Relaxed crystal structures

Ge2VO6 (C2/c), relaxed in r2SCAN+U:
{"group": "C2/c", "cell": {"a": 9.955, "b": 8.81, "c": 5.516, "beta": 110.53}, "sites": [["Ge", "8f", 0.2036, 0.088, 0.2658], ["V", "4e", 0, 0.3989, 0.25], ["O", "8f", 0.1067, 0.4307, 0.6153], ["O", "8f", 0.1327, 0.0221, 0.9511], ["O", "8f", 0.1455, 0.2762, 0.2422]]}
